Relaxed structures from a DFT study of these cases:
- bis(cyclopentadienyl)cobalt adsorbed on a full inhibitor layer of aniline (bound by aniline → C6H6N* + ½ H2; 5.4 per nm²) on bare Cu(111)
- the reaction [C6H6N]* + CoCp2 → C5H5* + [C6H6N]Co(C5H5) (CoCp2 = bis(cyclopentadienyl)cobalt) at a full inhibitor layer of aniline (bound by aniline → C6H6N* + ½ H2; 5.4 per nm²) on bare Cu(111)
- the reaction CoCp2 → C10H9Co* + H* (by C-H scission; CoCp2 = bis(cyclopentadienyl)cobalt) at a full inhibitor layer of aniline (bound by aniline → C6H6N* + ½ H2; 5.4 per nm²) on bare Cu(111)
- the reaction CoCp2 → Co(C5H5)* + C5H5* (CoCp2 = bis(cyclopentadienyl)cobalt) at a full inhibitor layer of aniline (bound by aniline → C6H6N* + ½ H2; 5.4 per nm²) on bare Cu(111)
- bis(cyclopentadienyl)cobalt adsorbed on a full inhibitor layer of aniline (bound by aniline → C6H6N* + ½ H2; 5.4 per nm²), less one molecule per cell, on bare Cu(111)
- the reaction CoCp2 → C10H9Co* + H* (by C-H scission; CoCp2 = bis(cyclopentadienyl)cobalt) at a full inhibitor layer of aniline (bound by aniline → C6H6N* + ½ H2; 5.4 per nm²), less one molecule per cell, on bare Cu(111)
- the reaction [C6H6N]* + CoCp2 → C5H5* + [C6H6N]Co(C5H5) (CoCp2 = bis(cyclopentadienyl)cobalt) at a full inhibitor layer of aniline (bound by aniline → C6H6N* + ½ H2; 5.4 per nm²), less one molecule per cell, on bare Cu(111)
- the reaction CoCp2 → Co(C5H5)* + C5H5* (CoCp2 = bis(cyclopentadienyl)cobalt) at a full inhibitor layer of aniline (bound by aniline → C6H6N* + ½ H2; 5.4 per nm²), less one molecule per cell, on bare Cu(111)

They can include metastable forms and reference structures, such as a clean host or a free molecule. Learned potentials proposed many of the starting structures, and made any amorphous part.

A slab (C42Cu108H42N7), relaxed in r2SCAN+rVV10 with the first 54 atoms held:
199
Lattice="13.0813 0 0 -6.5407 11.3288 0 0 0 27.5" pbc="T T F"
Cu 2.907 0 6
Cu 7.267 0 6
Cu 11.628 0 6
Cu 0.727 1.259 6
Cu 5.087 1.259 6
Cu 9.448 1.259 6
Cu -1.454 2.518 6
Cu 2.907 2.518 6
Cu 7.267 2.518 6
Cu 0.727 3.776 6
Cu 5.087 3.776 6
Cu 9.448 3.776 6
Cu -1.454 5.035 6
Cu 2.907 5.035 6
Cu 7.267 5.035 6
Cu -3.634 6.294 6
Cu 0.727 6.294 6
Cu 5.087 6.294 6
Cu -1.454 7.553 6
Cu 2.907 7.553 6
Cu 7.267 7.553 6
Cu -3.634 8.811 6
Cu 0.727 8.811 6
Cu 5.087 8.811 6
Cu -5.814 10.07 6
Cu -1.453 10.07 6
Cu 2.907 10.07 6
Cu 1.454 0 8.055
Cu 5.814 0 8.055
Cu 10.174 0 8.055
Cu -0.727 1.259 8.055
Cu 3.634 1.259 8.055
Cu 7.994 1.259 8.055
Cu 1.454 2.518 8.055
Cu 5.814 2.518 8.055
Cu 10.174 2.518 8.055
Cu -0.727 3.776 8.055
Cu 3.634 3.776 8.055
Cu 7.994 3.776 8.055
Cu -2.907 5.035 8.055
Cu 1.454 5.035 8.055
Cu 5.814 5.035 8.055
Cu -0.727 6.294 8.055
Cu 3.634 6.294 8.055
Cu 7.994 6.294 8.055
Cu -2.907 7.553 8.055
Cu 1.454 7.553 8.055
Cu 5.814 7.553 8.055
Cu -5.087 8.811 8.055
Cu -0.727 8.811 8.055
Cu 3.634 8.811 8.055
Cu -2.907 10.07 8.055
Cu 1.454 10.07 8.055
Cu 5.814 10.07 8.055
Cu 8.686 -0.001 10.07
Cu 6.534 1.21 10.097
Cu 10.892 1.233 10.074
Cu 2.175 1.28 10.137
Cu -0.001 2.476 10.112
Cu 4.346 2.501 10.087
Cu 8.713 2.515 10.066
Cu 6.488 3.749 10.095
Cu 2.175 3.78 10.113
Cu 10.905 3.754 10.072
Cu 4.319 5.003 10.138
Cu 8.73 5.03 10.091
Cu 0.006 5.056 10.094
Cu -2.216 6.281 10.108
Cu 2.188 6.317 10.131
Cu 6.551 6.281 10.087
Cu 4.362 7.538 10.083
Cu 0.028 7.552 10.15
Cu -2.185 8.791 10.08
Cu 2.175 8.802 10.094
Cu -0.032 10.048 10.143
Cu 4.386 10.034 10.079
Cu -4.353 10.057 10.112
Cu -6.523 11.319 10.098
Cu -2.224 11.302 10.128
Cu -4.357 7.554 10.161
Cu 6.536 8.746 10.164
Cu 7.257 4.941 12.037
Cu 2.927 10.161 11.997
Cu 11.623 0.003 12.089
Cu 5.098 1.216 12.062
Cu 9.451 1.269 12.094
Cu 7.285 2.462 12.062
Cu 11.601 2.49 12.121
Cu 0.673 3.74 12.062
Cu 9.463 3.729 12.102
Cu -1.478 4.987 12.087
Cu 5.112 6.238 12.053
Cu -1.432 7.492 12.064
Cu 7.252 10.013 12.07
Cu 2.817 0.085 12.188
Cu 2.959 2.604 12.168
Cu 2.816 5.133 12.187
Cu 9.455 6.239 12.248
Cu 3.011 7.641 12.15
Cu -3.604 8.81 12.182
Cu 0.794 8.815 12.213
Cu 5.149 8.799 12.243
Cu -1.519 10.031 12.164
Cu 0.709 11.322 12.243
Cu 0.668 1.247 12.274
Cu 5.117 3.736 12.251
Cu 0.692 6.296 12.252
Cu 7.285 7.431 12.293
N 3.953 3.318 13.833
N 3.947 8.435 13.802
N -2.603 9.49 13.819
N 0.691 10.129 13.828
N 1.819 0.769 13.856
H 7.56 4.188 13.859
N 1.818 5.89 13.859
N 8.403 6.788 13.892
H 0.321 3.639 14.118
H 3.467 4.174 14.1
H 2.322 6.731 14.136
H -1.568 6.973 14.062
H 3.479 9.305 14.059
H 7.259 9.615 14.066
H -0.212 9.736 14.094
H -3.035 10.363 14.119
H 5.409 1.033 14.182
H 2.261 1.635 14.157
H 5.214 6.049 14.214
H 8.959 0.806 14.343
H -4.323 7.665 14.267
C 7.888 4.57 14.834
C 1.45 0.088 15.027
C 4.347 2.715 15.039
C 1.364 5.297 15.043
C 8.295 5.901 14.974
C -1.699 7.523 15.001
C 4.368 7.874 15.02
C -2.242 8.813 14.997
C -5.632 10.129 15.015
C 1.353 10.396 15.04
C 5.088 1.533 15.1
C 0.605 4.122 15.058
C 4.992 6.628 15.116
C 8.75 0.164 15.199
H 7.519 2.672 15.744
C 7.852 3.69 15.904
H 6.789 8.439 16.138
H 0.418 8.751 16.067
H 3.737 9.586 16.14
H -0.424 2.654 16.216
C 0.172 3.558 16.248
H 3.399 4.226 16.235
H -1.031 5.857 16.152
C -1.389 6.876 16.185
C 4.149 8.591 16.204
C -2.457 9.427 16.241
C 7.173 9.449 16.189
C 1.058 9.619 16.174
H 6.044 0.084 16.346
C 1.68 0.68 16.279
C 5.463 0.993 16.322
H 2.117 1.67 16.321
C 3.981 3.316 16.254
C 1.681 5.883 16.281
C 8.625 6.326 16.271
H 2.267 6.797 16.302
H -2.903 10.413 16.272
H 5.852 5.157 16.401
C 5.356 6.115 16.352
H -4.155 7.354 16.429
C 9.245 0.508 16.451
H 9.879 1.382 16.545
C 8.21 4.122 17.177
C 8.587 5.451 17.346
C -1.57 7.513 17.409
C 4.48 8.061 17.438
C -2.111 8.793 17.424
C 1.53 9.984 17.424
C -5.684 10.051 17.423
C 1.375 0.011 17.455
C 5.108 1.607 17.518
C 4.362 2.778 17.472
C 0.503 4.14 17.468
C 1.265 5.305 17.47
C 5.084 6.812 17.524
C 2.35 11.101 17.577
H 8.176 3.437 18.015
H 8.863 5.821 18.328
H -1.319 7 18.329
H 4.287 8.646 18.33
H 1.256 9.383 18.285
H 7.177 9.513 18.337
H 1.57 0.504 18.402
H 4.067 3.284 18.384
H 0.172 3.692 18.396
H 1.537 5.78 18.407
H -2.287 9.308 18.363
H 5.416 1.174 18.462
H 5.368 6.392 18.482
H 9.257 0.059 18.556

A slab (C52CoCu108H52N7, net moment 1 μB), relaxed in r2SCAN+rVV10 with the first 54 atoms held:
220
Lattice="13.0813 0 0 -6.5407 11.3288 0 0 0 30" pbc="T T F"
Cu 2.907 0 6
Cu 7.267 0 6
Cu 11.628 0 6
Cu 0.727 1.259 6
Cu 5.087 1.259 6
Cu 9.448 1.259 6
Cu -1.454 2.518 6
Cu 2.907 2.518 6
Cu 7.267 2.518 6
Cu 0.727 3.776 6
Cu 5.087 3.776 6
Cu 9.448 3.776 6
Cu -1.454 5.035 6
Cu 2.907 5.035 6
Cu 7.267 5.035 6
Cu -3.634 6.294 6
Cu 0.727 6.294 6
Cu 5.087 6.294 6
Cu -1.454 7.553 6
Cu 2.907 7.553 6
Cu 7.267 7.553 6
Cu -3.634 8.811 6
Cu 0.727 8.811 6
Cu 5.087 8.811 6
Cu -5.814 10.07 6
Cu -1.453 10.07 6
Cu 2.907 10.07 6
Cu 1.454 0 8.056
Cu 5.814 0 8.056
Cu 10.174 0 8.056
Cu -0.727 1.259 8.056
Cu 3.634 1.259 8.056
Cu 7.994 1.259 8.056
Cu 1.454 2.518 8.056
Cu 5.814 2.518 8.056
Cu 10.174 2.518 8.056
Cu -0.727 3.776 8.056
Cu 3.634 3.776 8.056
Cu 7.994 3.776 8.056
Cu -2.907 5.035 8.056
Cu 1.454 5.035 8.056
Cu 5.814 5.035 8.056
Cu -0.727 6.294 8.056
Cu 3.634 6.294 8.056
Cu 7.994 6.294 8.056
Cu -2.907 7.553 8.056
Cu 1.454 7.553 8.056
Cu 5.814 7.553 8.056
Cu -5.087 8.811 8.056
Cu -0.727 8.811 8.056
Cu 3.634 8.811 8.056
Cu -2.907 10.07 8.056
Cu 1.454 10.07 8.056
Cu 5.814 10.07 8.056
Cu 8.698 0.034 10.114
Cu 6.539 1.212 10.096
Cu 2.179 1.276 10.137
Cu 10.893 1.253 10.108
Cu -0.002 2.471 10.118
Cu 4.352 2.497 10.085
Cu 8.726 2.497 10.082
Cu 6.493 3.743 10.094
Cu 10.91 3.744 10.059
Cu 2.177 3.775 10.114
Cu 4.323 4.999 10.132
Cu 8.726 5.025 10.085
Cu 0.011 5.057 10.066
Cu -2.225 6.275 10.11
Cu 2.185 6.315 10.139
Cu 6.543 6.277 10.086
Cu 0.025 7.548 10.149
Cu 4.357 7.54 10.08
Cu -2.19 8.79 10.066
Cu 2.173 8.809 10.088
Cu 4.384 10.049 10.077
Cu -4.35 10.051 10.108
Cu -0.026 10.051 10.136
Cu -6.522 11.323 10.1
Cu -2.219 11.302 10.125
Cu 8.713 7.549 10.156
Cu 6.529 8.745 10.161
Cu 7.242 4.936 12.039
Cu -1.449 7.5 12.049
Cu 2.928 10.175 11.991
Cu 11.664 0 12.079
Cu 5.109 1.208 12.064
Cu 7.293 2.449 12.066
Cu 0.714 3.756 12.073
Cu 9.432 3.754 12.054
Cu -1.48 5.022 12.066
Cu 5.093 6.239 12.052
Cu 3.001 7.64 12.144
Cu -1.545 10.019 12.136
Cu 7.265 9.994 12.064
Cu 2.855 0.046 12.188
Cu -1.412 2.5 12.215
Cu 2.961 2.593 12.165
Cu 5.118 3.724 12.244
Cu 2.825 5.124 12.182
Cu 0.688 6.298 12.244
Cu -3.616 8.776 12.174
Cu 0.79 8.807 12.197
Cu 5.128 8.81 12.236
Cu 7.267 0.002 12.27
Cu 0.742 1.222 12.269
Cu 9.522 1.307 12.313
Cu 9.418 6.221 12.257
Cu 7.249 7.431 12.287
H -0.69 3.89 12.983
N 3.952 3.293 13.833
N 3.842 8.545 13.786
N -2.617 9.305 13.849
N 0.528 10.066 13.779
N 1.878 0.711 13.865
C 10.841 1.762 13.883
H 7.181 4.222 13.919
N 1.785 5.827 13.869
N 8.293 6.732 13.897
H -0.416 9.694 13.92
H -1.648 6.749 14.008
H 2.265 6.708 14.048
H 3.329 9.406 13.986
H 3.502 4.172 14.087
H 7.219 9.608 14.085
H 5.076 0.837 14.231
H 2.341 1.569 14.158
H -3.03 10.177 14.176
H 5.134 6.227 14.349
H 8.697 7.589 14.268
H 5.108 11.017 14.342
H 10.139 3.774 14.539
H 0.516 3.457 14.619
C 11.28 0.645 14.704
H 8.218 0.935 14.842
C 10.526 2.793 14.79
C 7.538 4.597 14.885
C 1.538 0.026 15.036
C 4.314 2.691 15.047
C 8.09 5.878 14.991
C -1.793 7.259 14.967
C 4.267 8.084 15.04
C -2.303 8.563 15.003
C -5.605 10.094 15.033
C 4.873 1.412 15.138
C 1.478 5.334 15.144
C 1.001 10.238 15.102
C 4.906 6.854 15.216
C 0.866 4.1 15.42
C 8.059 0.124 15.548
H 0.379 8.275 15.69
H 6.978 2.774 15.847
C 11.125 0.948 16.034
C 7.409 3.758 15.98
C 0.781 9.218 16.036
C 10.671 2.324 16.135
H -1.151 5.539 16.06
C -1.506 6.559 16.13
H 2.285 7.106 16.055
H 3.521 9.821 16.059
C 4.079 3.384 16.244
H 3.651 4.376 16.198
C 1.856 6.132 16.241
H 6.743 8.442 16.16
C 4.008 8.862 16.18
C 7.191 9.424 16.209
C 1.846 0.586 16.287
H 2.352 1.541 16.324
C 8.464 6.296 16.279
C -2.528 9.124 16.27
H -2.961 10.113 16.335
C 5.17 0.856 16.374
H 8.867 7.29 16.411
H -0.953 11.191 16.423
C 5.247 6.414 16.486
H 5.734 5.458 16.599
C 0.739 3.671 16.747
H 11.286 0.255 16.847
H 9.913 2.686 16.827
C 8.251 0.329 16.907
H 0.511 2.584 16.9
H 8.544 1.315 17.235
C 7.804 4.184 17.244
C 8.327 5.466 17.379
C -1.688 7.152 17.374
C -2.209 8.439 17.431
C 4.343 8.413 17.446
C 1.019 9.418 17.384
C -5.593 9.996 17.442
C 4.397 2.834 17.474
C 1.768 5.684 17.541
C -4.992 11.248 17.467
C 4.941 1.558 17.552
C 4.965 7.181 17.611
Co -1.106 2.712 17.718
C 1.259 4.424 17.802
C 1.467 10.655 17.834
H 7.67 3.536 18.104
H 0.827 8.609 18.08
H 2.14 6.309 18.345
H -1.454 6.599 18.277
H 4.115 9.038 18.303
H 1.82 0.382 18.41
H 4.215 3.416 18.372
H 8.628 5.843 18.351
H -2.386 8.921 18.387
H 7.269 9.457 18.356
H 5.189 1.109 18.507
H 5.239 6.82 18.596
H 9.793 1.3 18.818
H 1.289 4.032 18.803
H 1.607 10.837 18.895
C 10.67 1.852 19.114
H 12.238 0.258 19.193
C 11.96 1.292 19.324
H 9.922 3.96 19.261
C 10.737 3.261 19.36
C -0.256 2.353 19.646
C -1.016 3.573 19.69
H 0.804 2.257 19.829
H -0.632 4.556 19.908

A slab (C52CoCu108H52N7, net moment 3 μB), relaxed in r2SCAN+rVV10 with the first 54 atoms held:
220
Lattice="13.0813 0 0 -6.5407 11.3288 0 0 0 30" pbc="T T F"
Cu 2.907 0 6
Cu 7.267 0 6
Cu 11.628 0 6
Cu 0.727 1.259 6
Cu 5.087 1.259 6
Cu 9.448 1.259 6
Cu -1.454 2.518 6
Cu 2.907 2.518 6
Cu 7.267 2.518 6
Cu 0.727 3.776 6
Cu 5.087 3.776 6
Cu 9.448 3.776 6
Cu -1.454 5.035 6
Cu 2.907 5.035 6
Cu 7.267 5.035 6
Cu -3.634 6.294 6
Cu 0.727 6.294 6
Cu 5.087 6.294 6
Cu -1.454 7.553 6
Cu 2.907 7.553 6
Cu 7.267 7.553 6
Cu -3.634 8.811 6
Cu 0.727 8.811 6
Cu 5.087 8.811 6
Cu -5.814 10.07 6
Cu -1.453 10.07 6
Cu 2.907 10.07 6
Cu 1.454 0 8.056
Cu 5.814 0 8.056
Cu 10.174 0 8.056
Cu -0.727 1.259 8.056
Cu 3.634 1.259 8.056
Cu 7.994 1.259 8.056
Cu 1.454 2.518 8.056
Cu 5.814 2.518 8.056
Cu 10.174 2.518 8.056
Cu -0.727 3.776 8.056
Cu 3.634 3.776 8.056
Cu 7.994 3.776 8.056
Cu -2.907 5.035 8.056
Cu 1.454 5.035 8.056
Cu 5.814 5.035 8.056
Cu -0.727 6.294 8.056
Cu 3.634 6.294 8.056
Cu 7.994 6.294 8.056
Cu -2.907 7.553 8.056
Cu 1.454 7.553 8.056
Cu 5.814 7.553 8.056
Cu -5.087 8.811 8.056
Cu -0.727 8.811 8.056
Cu 3.634 8.811 8.056
Cu -2.907 10.07 8.056
Cu 1.454 10.07 8.056
Cu 5.814 10.07 8.056
Cu 8.697 0.032 10.114
Cu 6.54 1.21 10.097
Cu 2.179 1.276 10.142
Cu 10.892 1.252 10.107
Cu -0.003 2.466 10.121
Cu 4.353 2.496 10.085
Cu 8.725 2.496 10.078
Cu 6.494 3.743 10.093
Cu 10.911 3.744 10.055
Cu 2.18 3.777 10.117
Cu 4.323 4.998 10.135
Cu 8.725 5.025 10.082
Cu 0.014 5.06 10.065
Cu -2.226 6.277 10.106
Cu 2.187 6.316 10.14
Cu 6.542 6.277 10.085
Cu 0.028 7.549 10.15
Cu 4.356 7.54 10.083
Cu -2.189 8.79 10.065
Cu 2.172 8.809 10.089
Cu 4.383 10.048 10.077
Cu -4.35 10.051 10.108
Cu -0.025 10.052 10.139
Cu -6.52 11.322 10.101
Cu -2.219 11.301 10.126
Cu 8.713 7.55 10.154
Cu 6.527 8.745 10.161
Cu 9.432 3.754 12.046
Cu 7.241 4.936 12.039
Cu -1.443 7.5 12.046
Cu 2.928 10.172 11.992
Cu 5.109 1.204 12.062
Cu 7.292 2.449 12.064
Cu 0.71 3.757 12.061
Cu -1.479 5.027 12.056
Cu 5.094 6.241 12.053
Cu 3.001 7.648 12.149
Cu -1.54 10.014 12.138
Cu 7.268 9.993 12.065
Cu 5.125 11.327 12.074
Cu 2.86 0.038 12.191
Cu -1.421 2.501 12.217
Cu 2.961 2.595 12.169
Cu 5.121 3.723 12.241
Cu 2.827 5.138 12.194
Cu 0.701 6.304 12.249
Cu -3.612 8.774 12.173
Cu 0.788 8.814 12.205
Cu 5.13 8.81 12.242
Cu 7.27 0.002 12.282
Cu 0.748 1.215 12.285
Cu 9.515 1.3 12.302
Cu 9.416 6.22 12.251
Cu 7.247 7.433 12.278
H -0.713 3.893 12.967
N 3.975 3.273 13.834
N 3.844 8.556 13.791
N 0.542 10.07 13.798
N 1.895 0.673 13.885
C 10.78 1.778 13.874
H 7.24 4.195 13.922
N 1.812 5.877 13.887
N 8.289 6.733 13.884
N -2.606 9.28 13.854
H -0.406 9.713 13.941
H -1.674 6.71 13.975
H 3.355 9.431 13.995
H 3.529 4.15 14.101
H 2.254 6.763 14.125
H 7.163 9.604 14.088
H 5.134 0.824 14.206
H 2.374 1.52 14.183
H -3.011 10.152 14.191
H 0.7 3.415 14.317
H 5.073 6.202 14.337
H 8.687 7.596 14.25
H 5.175 11.092 14.348
H 9.966 3.754 14.517
C 11.315 0.71 14.702
C 10.418 2.804 14.776
H 8.315 0.888 14.892
C 7.543 4.604 14.893
C -1.798 7.212 14.94
C 4.343 2.659 15.04
C 8.07 5.896 14.988
C 4.232 8.064 15.047
C -2.291 8.522 14.996
C -5.628 10.065 15.04
C 4.922 1.388 15.118
C 1.486 5.274 15.097
C 1.037 10.208 15.118
C -4.974 11.301 15.051
C 0.942 3.99 15.204
C 4.844 6.819 15.21
C 8.137 0.07 15.582
H 0.374 8.248 15.673
H 6.998 2.787 15.878
C 11.205 1.041 16.029
C 7.396 3.786 16.003
H -1.144 5.477 15.992
C 0.8 9.175 16.035
C 10.665 2.383 16.114
C -1.501 6.497 16.09
H 3.542 9.815 16.083
C 4.094 3.331 16.247
H 3.643 4.312 16.212
H 2.181 6.964 16.247
H 6.654 8.435 16.153
C 3.986 8.835 16.194
C 7.144 9.396 16.21
C 1.927 0.488 16.308
C 5.229 0.823 16.348
C 1.771 5.964 16.301
C 8.406 6.346 16.274
C -2.492 9.071 16.273
H 2.488 1.41 16.355
C 0.783 3.383 16.449
H 8.802 7.344 16.394
H -2.908 10.065 16.355
H -0.881 11.163 16.386
H 0.519 2.327 16.469
C 5.175 6.36 16.476
H 5.655 5.4 16.577
C 8.36 0.238 16.944
H 11.466 0.397 16.858
H 9.926 2.7 16.858
H 8.721 1.192 17.293
C 7.735 4.252 17.269
C -1.664 7.074 17.344
C 8.234 5.545 17.389
C -2.171 8.366 17.422
C 1.048 9.346 17.386
C -5.618 9.945 17.449
C 4.993 1.508 17.534
C 4.425 2.774 17.47
C 1.619 5.364 17.53
C 4.302 8.361 17.456
C -4.95 11.162 17.484
C 1.163 4.046 17.62
C 4.897 7.115 17.61
Co -1.256 3.145 17.701
C 1.543 10.557 17.855
H 7.572 3.629 18.14
H 0.84 8.53 18.068
H -1.418 6.513 18.239
H 4.088 8.983 18.319
H 1.891 0.272 18.431
H 4.232 3.343 18.375
H 1.919 5.903 18.422
H 8.483 5.954 18.362
H -2.33 8.838 18.386
H 7.211 9.413 18.359
H 5.251 1.053 18.483
H 1.234 3.514 18.555
H 5.163 6.738 18.591
H 1.71 10.715 18.915
H 9.137 2.285 19.096
H 11.219 0.61 19.3
C 10.152 2.565 19.331
C 11.25 1.683 19.425
C 10.624 3.888 19.506
H 10.029 4.786 19.468
C -0.676 2.45 19.703
C -1.067 3.824 19.763
H 0.312 2.052 19.878
H -0.426 4.662 19.989

A slab (C42Cu108H42N7), relaxed in r2SCAN+rVV10 with the first 54 atoms held:
199
Lattice="13.0813 0 0 -6.5407 11.3288 0 0 0 27.5" pbc="T T F"
Cu 2.907 0 6
Cu 7.267 0 6
Cu 11.628 0 6
Cu 0.727 1.259 6
Cu 5.087 1.259 6
Cu 9.448 1.259 6
Cu -1.454 2.518 6
Cu 2.907 2.518 6
Cu 7.267 2.518 6
Cu 0.727 3.776 6
Cu 5.087 3.776 6
Cu 9.448 3.776 6
Cu -1.454 5.035 6
Cu 2.907 5.035 6
Cu 7.267 5.035 6
Cu -3.634 6.294 6
Cu 0.727 6.294 6
Cu 5.087 6.294 6
Cu -1.454 7.553 6
Cu 2.907 7.553 6
Cu 7.267 7.553 6
Cu -3.634 8.811 6
Cu 0.727 8.811 6
Cu 5.087 8.811 6
Cu -5.814 10.07 6
Cu -1.453 10.07 6
Cu 2.907 10.07 6
Cu 1.454 0 8.055
Cu 5.814 0 8.055
Cu 10.174 0 8.055
Cu -0.727 1.259 8.055
Cu 3.634 1.259 8.055
Cu 7.994 1.259 8.055
Cu 1.454 2.518 8.055
Cu 5.814 2.518 8.055
Cu 10.174 2.518 8.055
Cu -0.727 3.776 8.055
Cu 3.634 3.776 8.055
Cu 7.994 3.776 8.055
Cu -2.907 5.035 8.055
Cu 1.454 5.035 8.055
Cu 5.814 5.035 8.055
Cu -0.727 6.294 8.055
Cu 3.634 6.294 8.055
Cu 7.994 6.294 8.055
Cu -2.907 7.553 8.055
Cu 1.454 7.553 8.055
Cu 5.814 7.553 8.055
Cu -5.087 8.811 8.055
Cu -0.727 8.811 8.055
Cu 3.634 8.811 8.055
Cu -2.907 10.07 8.055
Cu 1.454 10.07 8.055
Cu 5.814 10.07 8.055
Cu 8.687 0 10.07
Cu 6.535 1.21 10.096
Cu 10.893 1.233 10.075
Cu 2.175 1.279 10.137
Cu -0.001 2.476 10.112
Cu 4.347 2.5 10.085
Cu 8.714 2.515 10.065
Cu 6.489 3.748 10.094
Cu 2.175 3.779 10.113
Cu 10.906 3.754 10.071
Cu 4.32 5.002 10.137
Cu 8.731 5.03 10.091
Cu 0.006 5.056 10.093
Cu -2.217 6.281 10.108
Cu 2.188 6.316 10.132
Cu 6.551 6.28 10.087
Cu 4.361 7.538 10.084
Cu -2.186 8.79 10.08
Cu 2.175 8.801 10.095
Cu -0.032 10.048 10.143
Cu 4.387 10.035 10.078
Cu -4.354 10.056 10.112
Cu -6.523 11.319 10.099
Cu -2.224 11.302 10.127
Cu -4.358 7.553 10.16
Cu 0.029 7.552 10.15
Cu 6.535 8.746 10.165
Cu 7.258 4.94 12.035
Cu 2.931 10.16 11.996
Cu 11.625 0.004 12.091
Cu 5.1 1.216 12.06
Cu 9.454 1.271 12.097
Cu 7.287 2.461 12.063
Cu 11.603 2.49 12.122
Cu 0.674 3.74 12.062
Cu 9.463 3.73 12.099
Cu -1.479 4.988 12.085
Cu 5.11 6.238 12.054
Cu -1.432 7.491 12.061
Cu 7.252 10.011 12.07
Cu 2.818 0.083 12.189
Cu 2.96 2.6 12.166
Cu 5.117 3.736 12.246
Cu 2.816 5.129 12.188
Cu 9.451 6.24 12.25
Cu 3.009 7.636 12.153
Cu -3.605 8.807 12.181
Cu 0.795 8.815 12.215
Cu 5.142 8.801 12.245
Cu -1.521 10.03 12.162
Cu 0.712 11.322 12.239
Cu 0.671 1.245 12.275
Cu 0.695 6.295 12.255
Cu 7.279 7.432 12.293
N 3.958 3.309 13.831
N 3.937 8.433 13.806
N -2.6 9.475 13.819
N 0.686 10.129 13.822
N 1.821 0.771 13.858
H 7.472 4.213 13.864
N 1.818 5.878 13.865
N 8.387 6.793 13.892
H -1.575 6.951 14.041
H 0.332 3.619 14.111
H 3.474 4.165 14.1
H 2.319 6.719 14.143
H 3.457 9.299 14.055
H 7.245 9.626 14.065
H -0.219 9.74 14.085
H -3.032 10.344 14.128
H 5.377 0.997 14.176
H 2.263 1.638 14.159
H 5.199 6.046 14.242
H -4.338 7.668 14.27
H 8.931 0.822 14.363
C 7.843 4.58 14.829
C 1.463 0.085 15.03
C 4.356 2.704 15.035
C 1.371 5.274 15.046
C 8.279 5.901 14.97
C -1.694 7.498 14.984
C 4.362 7.884 15.028
C -2.235 8.788 14.991
C -5.627 10.129 15.016
C 1.344 10.392 15.038
C 5.078 1.51 15.095
C 0.617 4.096 15.055
C 4.984 6.638 15.137
C 8.725 0.17 15.211
H 7.461 2.682 15.735
C 7.816 3.692 15.893
H 0.432 8.721 16.039
H -1.023 5.822 16.117
H 6.8 8.435 16.135
H 3.74 9.611 16.129
H -0.405 2.615 16.205
C 0.186 3.523 16.241
H 3.444 4.236 16.232
C -1.377 6.842 16.161
C 4.147 8.614 16.205
C -2.441 9.394 16.241
C 7.189 9.442 16.188
C 1.056 9.598 16.161
H 6.02 0.051 16.339
C 1.71 0.668 16.282
C 5.455 0.97 16.316
H 2.152 1.655 16.327
C 4.013 3.317 16.251
C 1.686 5.855 16.288
C 8.635 6.313 16.264
H 2.266 6.772 16.315
H -2.886 10.38 16.282
H 5.847 5.182 16.438
C 5.351 6.139 16.379
H -4.129 7.336 16.422
C 9.207 0.508 16.471
H 9.826 1.391 16.578
C 8.205 4.11 17.161
C 8.605 5.432 17.333
C -1.549 7.47 17.39
C 4.477 8.096 17.445
C -2.089 8.75 17.417
C -5.651 10.036 17.423
C 1.516 9.956 17.418
C 5.122 1.595 17.512
C 4.394 2.778 17.467
C 0.517 4.098 17.464
C 1.273 5.267 17.473
C 5.08 6.848 17.544
C -5.128 11.323 17.458
C 2.315 11.084 17.587
H 8.176 3.42 17.996
H 8.9 5.791 18.312
H -1.292 6.95 18.305
H 4.286 8.692 18.331
H 1.25 9.339 18.269
H 7.217 9.493 18.336
H 1.618 0.48 18.406
H 4.117 3.294 18.38
H 0.191 3.641 18.39
H 1.54 5.739 18.413
H -2.258 9.258 18.361
H 5.431 1.162 18.455
H 5.364 6.438 18.505
H 9.214 0.037 18.57
